Relaxed structures: PtSc on amorphous SiO2

The learned potential PET-MAD made the oxide and the electrode by melting and quenching. DFT then relaxed the atoms toward forces of 0.1 eV/Å.

A periodic stack of oxide and electrode (O68Pt31Sc30Si34), relaxed in r2SCAN:
163
Lattice="10.5 0 0 0 10.5 0 0 0 24.3858" pbc="T T T"
Si 5.797 4.945 0.317
O 8.213 2.801 0.427
Si 2.997 6.015 0.511
O 4.673 9.652 0.562
O 2.187 4.607 0.666
O 7.205 9.91 0.712
O 4.53 5.74 0.848
Si 3.377 0.105 0.916
O 8.357 7.24 0.961
Si 9.988 7.171 0.964
O 10.373 5.599 1.056
O 0.166 2.913 1.281
O 2.151 9.624 1.282
Si 0.832 4.389 1.536
O 6.904 4.984 1.499
Si 9.155 2.426 1.693
O 2.505 7.021 1.656
O 8.976 0.828 2.061
Si 7.55 6.349 2.059
O 0.225 8.072 2.114
Si 7.513 0.057 2.179
O 3.504 1.164 2.16
Si 1.83 8.36 2.233
O 6.526 1.283 2.561
O 6.362 7.154 2.791
O 8.703 3.367 2.918
O 1.128 4.476 3.127
O 8.724 6.15 3.126
O 4.923 3.124 3.364
O 7.266 9.49 3.41
Si 3.735 1.977 3.557
O 2.496 8.689 3.674
Si 6.07 2.055 3.913
Si 6.516 8.159 4.043
O 2.368 2.473 4.257
Si 8.703 3.383 4.544
Si 1.229 3.64 4.513
O 4.808 1.116 4.579
O 4.996 8.242 4.638
Si 8.887 6.32 4.717
O 7.358 2.446 4.819
O 10.268 2.974 4.888
O 10.472 6.642 4.871
Si 3.361 8.403 5.027
O 7.724 7.524 5.105
O 8.402 4.837 5.208
O 1.719 4.695 5.68
O 2.494 7.205 5.824
Si 1.045 6.28 6.135
O 3.326 9.571 6.138
Sc 4.556 0.553 7.012
Pt 5.279 3.184 7.286
Sc 8.24 8.41 7.328
Sc 2.809 4.035 7.723
Pt 9.984 6.247 7.841
Sc 2.959 8.404 7.953
Pt 7.869 3.071 8.191
Pt 5.773 8.485 8.172
Sc 6.269 5.64 8.282
Pt 7.238 0.323 8.364
Sc 9.903 1.122 8.435
Pt 0.198 3.665 8.418
Pt 2.216 1.595 8.694
Pt 0.153 8.849 8.711
Pt 3.744 6.08 9.289
Pt 4.138 10.394 9.543
Sc 5.659 2.503 9.717
Pt 8.069 7.006 9.714
Sc 1.145 6.44 9.844
Sc 8.699 4.438 10.279
Sc 8.637 9.545 10.375
Sc 5.253 8.027 10.636
Sc 1.72 9.873 10.589
Sc 1.117 2.814 10.721
Pt 8.551 1.791 10.911
Pt 6.078 5.304 11.011
Pt 6.25 0.284 11.274
Pt 3.724 1.893 11.555
Sc 3.43 4.862 11.774
Pt 2.786 7.666 11.889
Pt 0.42 5.145 12.021
Pt 10.269 7.852 12.121
Pt 0.321 0.86 12.359
Pt 7.437 8.186 12.369
Sc 5.993 3.031 12.764
Pt 7.909 5.384 13.097
Sc 4.586 9.953 13.122
Sc 8.284 0.129 13.249
Sc 9.522 3.144 13.209
Sc 5.558 6.675 13.595
Sc 1.167 9.32 13.832
Sc 2.394 2.219 13.859
Sc 1.402 5.928 14.328
Pt 3.421 7.865 14.524
Pt 4.03 4.429 14.688
Sc 8.797 7.511 14.763
Pt 4.882 1.389 14.95
Pt 7.513 2.137 14.894
Sc 6.811 4.649 15.446
Pt 9.469 4.793 15.379
Pt 9.565 10.026 15.524
Pt 1.524 0.851 16.014
Pt 1.471 3.783 16.067
Pt 1.057 8.042 16.165
Sc 6.819 10.25 16.162
Sc 3.561 9.728 16.269
Sc 9.676 2.121 16.393
Pt 5.687 7.934 16.421
Sc 3.689 6.2 16.599
Sc 3.617 2.61 16.857
Sc 0.387 5.834 17.33
O 6.615 0.506 17.95
O 8.766 1.766 18.723
Si 5.899 8.291 18.764
O 1.04 1.728 19.142
O 5.319 6.756 19.143
Si 7.174 1.329 19.153
O 3.713 2.345 19.259
O 6.334 2.721 19.409
O 0.59 5.699 19.584
Si 10.026 1.868 19.742
O 5.035 9.356 19.883
O 7.184 8.425 19.962
Si 2.322 2.043 20.097
Si 4.952 3.049 20.159
O 4.625 4.612 20.259
O 9.908 3.364 20.411
Si 5.445 5.988 20.537
O 7.066 0.52 20.574
Si 0.631 4.376 20.681
O 9.906 0.65 20.759
O 1.962 3.476 20.793
Si 6.365 9.549 20.847
Si 0.869 6.731 20.909
O 2.389 7.2 20.873
O 6.938 5.51 20.997
O 2.6 0.896 21.18
O 10.429 7.975 21.249
O 4.798 2.445 21.655
O 4.793 6.93 21.702
O 0.626 5.439 21.912
Si 3.361 7.526 22.139
Si 9.966 0.445 22.348
O 7.207 2.7 22.393
Si 7.658 5.723 22.435
O 8.306 7.175 22.443
O 3.224 9.119 22.428
O 6.168 9.396 22.511
Si 2.471 0.05 22.559
Si 9.528 8.17 22.607
O 8.988 9.703 22.698
O 0.893 10.384 22.812
O 9.686 1.922 22.949
O 8.765 4.584 22.858
Si 5.725 2.454 22.978
Si 8.53 3.022 23.248
O 2.856 6.696 23.436
O 6.472 5.76 23.505
O 5.733 1.091 23.765
O 3.015 0.832 23.878
O 10.418 7.776 23.9
Si 5.98 10.038 24.018
O 5.308 3.537 24.098

A periodic stack of oxide and electrode (O68Pt31Sc30Si34), relaxed in r2SCAN:
163
Lattice="10.5 0 0 0 10.5 0 0 0 26.7643" pbc="T T T"
O 5.324 4.893 0.158
Si 3.433 7.984 0.315
Si 5.126 3.35 0.597
O 6.625 2.749 0.771
O 9.289 3.495 0.756
Si 0.19 4.338 0.83
O 7.119 9.625 0.833
Si 5.819 6.25 0.892
O 1.49 3.416 1.139
O 4.519 7.161 1.192
O 2.736 9.058 1.286
Si 8.055 2.776 1.55
O 2.58 1.159 1.823
O 8.48 1.237 1.797
O 4.135 3.313 1.889
O 0.015 5.422 2.016
Si 2.614 2.747 2.093
Si 7.842 10.281 2.119
O 6.673 5.87 2.215
Si 2.456 10.165 2.417
O 8.992 9.24 2.549
O 7.762 3.559 2.949
O 0.965 9.946 2.958
O 6.743 10.462 3.285
Si 7.357 5.052 3.438
Si 10.307 5.935 3.535
Si 10.261 9.056 3.53
O 2.263 3.101 3.629
O 0.169 7.5 3.597
O 3.506 10.038 3.645
O 8.735 5.747 3.949
O 4.695 7.251 4.246
O 0.859 5.152 4.498
O 6.192 5.005 4.59
Si 2.094 4.16 4.827
Si 6.602 0.046 4.895
Si 4.872 5.814 5.039
O 9.879 9.567 4.996
O 3.512 4.966 5.073
Si 3.725 0.084 5.153
O 5.189 0.798 5.205
O 6.421 8.989 5.444
O 7.914 0.72 5.527
Si 5.051 8.147 5.581
O 2.475 0.891 5.681
Si 9.387 0.207 6.046
O 10.428 1.463 6.072
O 3.887 9.185 6.074
O 1.843 3.343 6.21
O 5.157 6.724 6.473
Si 1.46 1.714 6.734
O 9.249 9.936 7.442
Sc 8.95 7.906 7.942
Sc 2.595 4.054 8.272
Pt 8.056 5.285 8.362
Pt 1.067 7.968 8.406
Sc 3.058 9.702 8.409
Sc 5.688 6.589 8.617
Sc 9.831 3.079 8.798
Pt 4.695 1.277 8.853
Pt 0.327 5.5 8.919
Pt 1.719 1.616 8.977
Sc 10.335 10.276 9.261
Pt 7.4 1.025 9.368
Sc 6.394 3.556 9.602
Pt 7.595 8.051 10.118
Pt 4.155 4.837 10.176
Pt 3.702 7.67 10.248
Sc 5.42 9.692 10.482
Sc 8.884 5.703 10.821
Sc 1.038 7.645 10.943
Pt 2.127 10.095 10.99
Sc 3.539 1.971 11.104
Pt 8.885 2.52 11.108
Sc 1.417 4.37 11.091
Pt 6.172 1.891 11.727
Sc 8.22 10.324 11.705
Sc 5.789 6.513 11.773
Sc 0.515 1.459 12.268
Pt 7.193 4.357 12.337
Pt 9.058 7.755 12.472
Pt 3.068 5.987 12.554
Pt 6.378 8.782 12.892
Pt 9.979 4.223 13.08
Sc 3.564 8.542 13.15
Pt 0.629 9.282 13.23
Sc 4.758 3.829 13.402
Pt 2.112 3.311 13.46
Pt 2.744 0.59 13.682
Sc 5.413 0.618 13.786
Sc 0.8 6.546 13.856
Sc 8.09 2.578 14.112
Pt 8.662 10.488 14.275
Sc 8.033 5.949 14.404
Pt 5.283 6.399 14.433
Pt 0.372 1.491 15.191
Pt 9.515 8.105 15.332
Pt 3.137 4.843 15.567
Sc 6.78 8.875 15.552
Sc 1.395 9.531 15.747
Sc 3.142 2.105 15.822
Sc 0.301 4.048 15.765
Pt 4.09 9.912 15.966
Pt 6.064 1.895 16.076
Pt 8.197 3.995 16.448
Pt 1.296 6.696 16.384
Sc 3.999 7.311 16.522
Sc 5.477 4.362 16.677
Sc 8.654 1.031 16.77
Pt 6.799 6.594 16.86
Sc 9.365 6.693 17.475
Pt 7.718 9.252 17.886
Sc 5.589 0.115 17.979
O 10.264 7.17 19.41
O 0.812 1.846 20.008
O 0.288 4.594 20.261
O 1.502 9.608 20.261
Si 0.446 8.348 20.455
Si 10.277 6.058 20.694
Si 1.434 0.634 20.938
Si 0.186 3.089 20.885
O 9.142 2.746 21.127
O 9.593 8.991 21.066
O 8.834 5.955 21.414
O 0.83 7.079 21.471
O 2.769 1.356 21.587
O 6.585 2.614 21.777
O 3.663 6.673 21.927
O 8.218 0.403 22.043
Si 8.079 1.994 22.062
O 6.463 7.137 22.091
O 0.395 0.438 22.184
O 1.007 3.142 22.298
O 3.423 4.051 22.33
Si 9.552 10.037 22.288
Si 2.545 2.685 22.562
Si 7.744 6.256 22.583
Si 4.985 7.217 22.761
O 7.094 4.904 23.144
Si 3.399 5.498 23.084
Si 6.707 3.368 23.255
O 4.74 8.716 23.306
O 8.087 2.543 23.623
O 9.591 9.349 23.723
O 8.495 6.976 23.81
O 4.739 6.035 23.91
O 2.907 2.236 24.074
O 2.164 5.527 24.135
O 5.434 3.077 24.161
O 4.804 0.513 24.561
Si 9.49 7.989 24.572
Si 5.047 9.437 24.72
Si 4.356 2.034 24.768
O 0.434 7.333 24.765
O 6.596 9.177 25.089
Si 1.388 6.204 25.401
O 4.118 8.814 25.876
O 8.908 8.395 26.024
O 0.496 5.096 26.191
O 4.293 2.442 26.317
Si 7.349 8.581 26.389
O 2.386 6.92 26.453
O 6.785 7.103 26.698

A periodic stack of oxide and electrode (O68Pt31Sc30Si34), relaxed in r2SCAN:
163
Lattice="10.5 0 0 0 10.5 0 0 0 27.872" pbc="T T T"
O 5.25 1.346 0.048
Si 9.628 7.312 0.97
O 8.128 7.93 1.117
Si 6.683 8.653 1.088
O 3.257 0.179 1.17
Si 5.873 1.189 1.527
O 0.065 8.454 1.603
O 6.633 10.243 1.575
O 10.033 5.953 1.805
O 6.552 2.633 1.973
O 5.822 7.761 2.121
O 1.071 0.18 2.282
Si 2.618 0.594 2.642
O 4.693 1.479 2.73
O 2.059 5.685 2.76
Si 0.135 9.508 2.799
Si 5.389 2.958 3.133
O 4.33 4.187 3.094
Si 0.465 5.47 3.085
O 9.183 10.084 3.306
O 2.196 2.018 3.382
O 0.349 3.895 3.47
Si 5.7 7.299 3.642
Si 3.325 5.359 3.738
O 4.221 6.703 3.844
O 3.202 10.072 3.793
O 0.804 8.881 4.136
O 6.754 6.199 4.244
Si 0.939 2.614 4.264
O 10.456 6.281 4.378
O 10.083 1.725 4.502
O 6.19 2.963 4.526
O 5.962 8.62 4.583
Si 9.104 0.447 4.688
O 7.534 0.67 5.059
O 2.691 5.032 5.19
Si 3.439 10.099 5.386
O 4.708 0.647 5.588
Si 0.647 9.234 5.704
O 1.605 2.792 5.783
Si 7.124 6.126 5.848
O 9.793 10.117 5.921
Si 10.204 6.463 5.975
Si 6.271 0.679 6.078
Si 5.873 3.388 6.065
O 4.303 3.454 6.14
O 8.583 6.716 6.103
O 1.927 10.256 6.096
Si 5.56 8.499 6.16
O 3.966 8.755 6.153
O 6.845 4.626 6.391
Si 2.737 3.947 6.48
O 0.495 7.832 6.462
O 6.046 7.067 6.663
O 0.122 5.255 6.894
O 6.417 2.066 6.968
O 6.356 9.757 6.956
Sc 1.21 1.607 7.889
Pt 2.653 3.748 8.791
Sc 0.28 4.913 8.832
Sc 6.62 9.63 9.237
Sc 6.869 2.617 9.255
Pt 5.314 4.656 9.426
Pt 9.537 2.513 9.459
Pt 8.078 5.151 9.627
Pt 3.011 1.064 9.673
Pt 4.06 9.088 9.692
Sc 3.252 6.414 9.838
Pt 6.226 7.184 9.803
Pt 10.294 10.346 9.84
Pt 0.772 7.536 10.042
Sc 8.765 7.741 10.858
Pt 5.73 0.73 11.027
Sc 4.239 3.107 11.233
Sc 1.123 2.048 11.283
Sc 1.926 9.616 11.288
Pt 1.708 4.575 11.388
Sc 8.553 0.619 11.635
Sc 9.442 4.303 11.709
Sc 6.492 5.617 11.938
Pt 7.088 2.967 11.98
Sc 4.84 8.536 12.094
Pt 3.853 5.962 12.514
Sc 1.043 6.806 12.67
Pt 3.308 1.054 12.845
Pt 7.297 9.04 13.014
Pt 10.164 9.197 13.032
Pt 8.737 6.673 13.32
Pt 9.532 2.063 13.686
Sc 6.104 1.223 13.805
Pt 5.262 4.054 13.933
Pt 2.384 8.804 13.923
Sc 2.579 3.527 14.023
Pt 0.153 4.693 14.154
Sc 1.092 0.635 14.413
Sc 7.941 4.175 14.369
Pt 4.946 9.332 14.645
Sc 3.461 6.6 15.11
Sc 6.673 7.213 15.116
Sc 8.682 9.919 15.134
Pt 3.856 1.387 15.575
Sc 10.339 6.89 15.816
Pt 7.899 1.691 16.263
Sc 5.771 3.338 16.51
Sc 10.155 3.414 16.462
Pt 1.745 5.04 16.455
Sc 2.63 9.666 16.692
Pt 8.004 5.318 16.755
Sc 5.864 10.399 16.787
Pt 0.538 0.958 17.02
Pt 8.173 8.147 17.126
Pt 4.637 7.954 17.195
Sc 2.675 2.75 17.445
Pt 4.272 5.19 17.515
Pt 0.36 8.742 17.897
Sc 8.785 0.004 18.409
Sc 2.385 6.89 18.421
Sc 6.412 6.543 18.519
Si 0.556 8.726 20.199
O 8.066 9.919 20.184
O 7.097 7.432 20.786
O 1.949 7.903 20.791
O 0.773 10.214 20.935
O 9.762 8.086 21.07
Si 8.243 8.684 21.167
O 3.015 5.714 21.495
O 5.583 5.325 21.568
O 4.564 7.773 21.625
Si 5.943 6.911 21.843
Si 2.998 7.308 21.859
O 1.411 1.913 22.176
O 3.654 3.343 22.297
Si 4.17 4.87 22.279
Si 0.921 0.37 22.377
O 7.886 9.026 22.744
Si 2.282 2.925 23.087
O 10.13 0.207 23.42
O 6.472 7.03 23.363
O 1.417 4.25 23.527
O 2.703 7.429 23.462
O 1.89 10.072 23.478
O 4.291 5.418 23.816
Si 7.291 8.259 24.044
O 2.689 2.19 24.47
Si 3.457 6.559 24.635
Si 0.644 10.073 24.576
Si 1.131 4.833 25.038
O 10.388 5.884 25.049
O 8.423 7.655 25.035
O 6.248 9.134 24.955
O 0.307 8.632 25.235
O 2.389 5.74 25.537
Si 9.89 7.329 25.639
O 4.333 7.488 25.626
O 0.854 0.718 25.721
Si 1.793 2.052 25.817
O 0.99 3.48 25.97
Si 5.169 8.789 26.137
O 4.094 9.968 26.513
O 2.807 1.791 27.038
O 9.882 7.147 27.252
O 6.022 8.51 27.492
Si 3.809 0.66 27.593
